Relaxed structures from a DFT study of F on O's site in a stack of amorphous Al2O3 between TaN(001) electrodes with 4.8 more O per nm²

They can include metastable forms and reference structures, such as a clean host or a free molecule. Learned potentials proposed many of the starting structures, and made any amorphous part.

A periodic cell (Al74FN65O122Ta65), relaxed in r2SCAN:
327
Lattice="11.2093 0 0 0 11.2093 0 0.498 0.6534 28.3626" pbc="T T T"
N 0.648 0.15 0.09
Ta 2.853 0.56 0.104
N 9.144 1.953 0.117
N 2.321 2.767 0.104
N 6.634 3.669 0.107
N 10.816 4.511 0.1
N 3.904 5.353 0.079
N 5.615 7.939 0.095
Ta 7.85 8.309 0.079
Ta 0.963 9.133 0.126
N 3.117 9.623 0.117
Ta 5.268 10.188 0.118
N 7.417 10.557 0.2
Ta 9.669 11.042 0.206
N 4.543 3.129 2.025
N 5.962 5.809 2.032
Ta 4.901 0.944 2.127
N 0.278 2.354 2.11
N 1.708 5.015 2.116
Ta 1.29 7.221 2.071
Ta 10.043 8.732 2.134
Ta 0.342 0.253 2.211
N 2.658 0.62 2.216
N 7.063 1.603 2.211
Ta 8.178 6.26 2.21
N 3.542 7.439 2.205
Ta 5.806 7.898 2.231
Ta 9.274 1.927 2.33
Ta 2.389 2.891 2.297
Ta 6.547 3.805 2.296
N 8.702 4.089 2.276
Ta 10.878 4.371 2.285
Ta 3.849 5.236 2.281
N 10.389 6.571 2.329
N 7.918 8.508 2.29
Ta 2.94 9.51 2.285
N 5.095 9.929 2.305
N 0.835 9.375 2.41
Ta 7.219 10.597 2.369
N 9.437 10.884 2.368
Ta 4.268 3.251 4.247
Ta 2.658 0.754 4.285
Ta 11.196 2.299 4.332
Ta 6.181 5.768 4.296
N 1.345 6.968 4.298
Ta 6.93 1.329 4.44
N 10.785 4.495 4.427
Ta 1.867 4.861 4.36
Ta 3.382 7.622 4.447
Ta 7.684 8.393 4.409
N 9.981 8.828 4.43
N 3.182 9.84 4.416
Ta 5.372 10.143 4.444
N 0.619 0.117 4.48
N 4.78 1.08 4.46
N 8.979 2.057 4.48
N 6.447 3.518 4.451
N 3.996 5.47 4.465
N 8.319 6.376 4.469
N 5.559 7.92 4.495
N 7.62 10.484 4.501
Ta 9.671 11.117 4.486
N 2.118 2.766 4.591
Ta 8.537 4.223 4.571
Ta 1.025 9.148 4.605
Ta 10.463 6.679 4.652
N 4.475 3.213 6.456
N 2.597 0.612 6.628
N 7.019 1.487 6.566
Ta 9.284 1.742 6.623
N 11.319 2.487 6.576
Ta 6.625 3.788 6.611
Ta 10.807 4.633 6.606
N 1.743 5 6.593
Ta 3.907 5.204 6.645
N 6.007 5.874 6.576
Ta 1.188 7.136 6.591
Ta 10.08 8.758 6.616
Ta 2.977 9.552 6.557
N 5.007 10.229 6.648
Ta 7.169 10.432 6.589
N 9.379 10.79 6.622
Ta 0.342 0.262 6.698
N 8.792 3.902 6.698
Ta 8.158 6.069 6.677
N 3.432 7.417 6.66
N 7.855 8.328 6.718
Ta 4.804 1.176 6.813
Ta 2.272 2.833 6.798
Ta 5.619 8.075 6.776
N 0.893 9.349 6.84
N 10.236 6.676 6.889
Ta 6.822 1.485 8.725
N 9.088 1.887 8.743
N 7.351 10.558 8.722
Ta 9.673 11.04 8.749
Ta 2.474 0.72 8.758
Ta 4.315 3.167 8.768
N 6.427 3.635 8.842
N 10.805 4.508 8.767
Ta 1.758 4.779 8.81
N 4.024 5.362 8.776
N 1.344 7.027 8.771
N 9.935 8.827 8.816
N 2.984 9.664 8.757
Ta 11.318 2.38 8.911
Ta 8.563 4.032 8.864
N 8.142 6.231 8.885
Ta 3.569 7.558 8.908
Ta 5.177 9.93 8.86
N 0.499 11.352 8.906
N 4.654 0.935 9.02
N 2.201 2.759 9.049
Ta 7.652 8.443 9.034
Ta 10.452 6.736 9.077
N 5.678 7.761 9.054
Ta 0.883 9.117 9.132
Ta 6.133 5.639 9.398
O 3.378 7.342 10.74
O 6.683 1.341 10.761
O 11.253 2.33 10.812
O 8.727 3.876 10.763
O 4.206 2.897 10.866
O 1.797 4.869 10.906
O 10.553 6.425 10.936
O 7.962 8.783 10.864
O 0.867 9.228 10.934
O 4.941 10.318 10.923
O 9.692 11.164 10.876
F 2.587 0.681 10.967
Al 4.862 1.062 10.976
O 6.14 5.327 11.191
Al 2.895 3.705 11.773
Al 8.889 9.894 11.822
Al 10.666 1.089 11.862
Al 0.669 5.866 11.915
Al 7.763 1.612 12.117
Al 9.625 3.893 12.248
Al 3.301 6.807 12.376
Al 4.275 9.621 12.4
O 9.407 2.142 12.646
O 4.41 0.988 12.725
O 1.543 7.22 12.719
Al 0.944 9.114 12.718
Al 6.72 4.668 12.757
O 3.482 5.073 12.848
O 10.177 9.209 12.816
O 2.612 9.995 12.801
O 7.924 11.13 12.779
Al 2.466 0.731 12.869
O 2.114 2.601 12.92
O 6.638 2.819 12.87
O 11.2 4.518 12.939
O 4.54 7.903 12.935
O 0.582 0.324 13.022
O 8.464 4.861 13.172
O 7.058 7.054 13.212
Al 5.456 1.912 13.852
Al 6.052 8.304 13.89
Al 8.451 6.418 13.996
O 5.195 9.954 13.977
O 5.762 4.883 14.244
Al 0.763 3.561 14.301
Al 3.991 4.557 14.511
O 10.039 7.078 14.451
O 7.902 9.132 14.543
Al 9.955 8.963 14.575
Al 7.924 10.982 14.554
O 0.61 9.264 14.654
O 2.732 0.449 14.778
O 4.279 2.758 14.827
O 6.632 1.009 14.855
Al 0.368 11.484 14.894
O 9.721 11.061 14.975
O 0.792 2.004 15.088
O 2.279 4.121 15.178
Al 3.931 10.387 15.193
Al 2.64 2.175 15.507
O 10.648 4.215 15.56
Al 6.055 6.005 15.582
O 4.016 6.105 15.595
O 7.832 6.235 15.612
Al 10.787 5.974 15.665
O 5.835 7.878 15.657
O 1.268 6.515 15.788
O 3.166 8.864 15.784
Al 1.491 8.312 15.88
Al 7.685 8.78 16.32
O 9.602 9.012 16.471
Al 6.337 0.702 16.596
Al 2.56 5.331 16.643
Al 4.257 7.734 16.649
O 7.659 10.655 16.568
O 4.805 11.02 16.625
O 0.363 11.128 16.691
Al 9.703 11.011 16.913
Al 9.743 3.438 16.961
O 8.133 4.071 17.064
O 9.936 6.327 17.165
O 9.641 1.691 17.251
O 2.55 1.865 17.262
O 6.098 5.48 17.27
O 3.967 4.245 17.351
Al 8.094 5.911 17.47
O 0.854 8.377 17.53
O 6.296 2.052 17.571
O 7.592 7.702 17.683
Al 10.344 7.939 17.716
Al 6.544 3.711 17.826
O 1.543 4.315 17.768
Al 1.548 0.492 17.902
O 3.157 6.826 17.873
O 4.966 8.775 18
Al 4.305 10.427 18.287
Al 2.976 3.251 18.435
O 2.605 10.428 18.353
O 10.202 3.887 18.676
Al 4.666 5.356 18.678
O 9.586 10.904 18.766
Al 1.85 7.663 18.865
Al 6.354 8.073 18.88
Al 10.003 1.451 18.996
Al 0.498 4.718 19.061
O 0.563 1.297 19.236
O 8.081 5.497 19.268
O 0.594 6.434 19.332
O 9.883 8.232 19.319
O 5.841 4.141 19.393
O 5.596 6.691 19.569
O 3.318 4.652 19.708
O 7.257 9.315 19.66
O 5.103 11.158 19.676
O 3.094 2.002 19.881
Al 9.009 9.676 20.019
Al 9.022 4.25 20.169
O 9.219 2.307 20.364
O 1.577 8.413 20.442
O 0.945 3.793 20.524
Al 6.6 5.477 20.52
Al 1.452 2.086 20.563
Al 11.043 7.643 20.594
Al 6.454 10.51 20.757
Al 4.375 1.164 21.011
O 8.181 10.976 21.077
O 10.071 5.322 21.261
O 7.606 4.238 21.368
Al 3.669 4.36 21.387
O 10.003 9.026 21.483
Al 8.717 1.277 21.717
O 4.98 5.505 21.708
O 5.926 0.667 21.841
O 7.692 6.841 21.812
O 5.88 9.145 21.857
Al 0.61 4.911 21.973
O 3.537 11.056 21.99
O 4.238 2.794 22.076
O 0.584 6.827 22.073
O 1.387 1.429 22.17
Al 1.755 8.18 22.323
O 10.159 0.603 22.54
O 2.364 4.938 22.53
Al 9.096 6.112 22.584
O 3.532 8.141 22.592
O 1.081 9.844 22.665
Al 10.527 10.071 22.75
Al 6.883 8.009 22.83
Al 4.463 9.725 22.809
O 7.719 2.066 22.949
Al 4.381 6.6 22.939
O 11.153 3.558 22.969
Al 7.447 3.796 23.037
Al 2.11 11.218 23.018
Al 11.191 1.85 23.314
Al 6.506 0.787 23.519
O 8.779 4.741 23.688
Al 4.541 3.042 23.841
O 5.835 7.016 23.826
O 9.812 7.167 23.869
O 5.991 4.121 23.966
O 7.8 8.825 24.062
O 5.612 10.34 24.077
O 1.583 7.83 24.333
O 5.134 1.517 24.425
O 3.882 5.707 24.383
O 3.182 10.306 24.366
O 1.07 0.807 24.538
Al 10.232 4.088 24.55
Al 2.302 4.92 24.512
O 10.337 9.791 24.497
O 9.978 2.309 24.625
O 2.88 3.18 24.556
O 0.485 5.248 24.582
O 7.785 11.43 24.678
Al 11.338 6.941 24.776
Al 5.546 5.546 25.081
Al 9.237 8.425 25.093
Al 7.002 9.932 25.286
Al 4.51 11.298 25.332
Al 2.49 8.934 25.357
Al 8.863 1.32 25.52
Al 2.075 1.996 25.57
Al 11.301 10.779 25.592
O 9.553 4.555 26.211
O 10.555 7.588 26.241
O 4.995 4.19 26.327
O 2.27 5.401 26.32
O 6.5 6.353 26.346
O 3.795 8.32 26.338
O 3.292 1.018 26.36
O 0.855 2.838 26.445
O 8.206 9.135 26.429
O 1.361 9.867 26.369
O 7.734 2.199 26.494
O 5.745 10.651 26.467
O 10.087 11.65 26.482
Ta 9.324 4.63 27.985
Ta 4.897 3.866 28.111
Ta 2.286 5.596 28.101
N 5.381 1.776 28.217
Ta 6.695 6.517 28.174
N 1.75 7.618 28.238
Ta 3.887 8.148 28.219
Ta 7.418 2.122 28.322
Ta 0.546 2.956 28.301
N 8.753 6.743 28.32
Ta 10.754 7.463 28.337
N 10.459 9.588 28.338
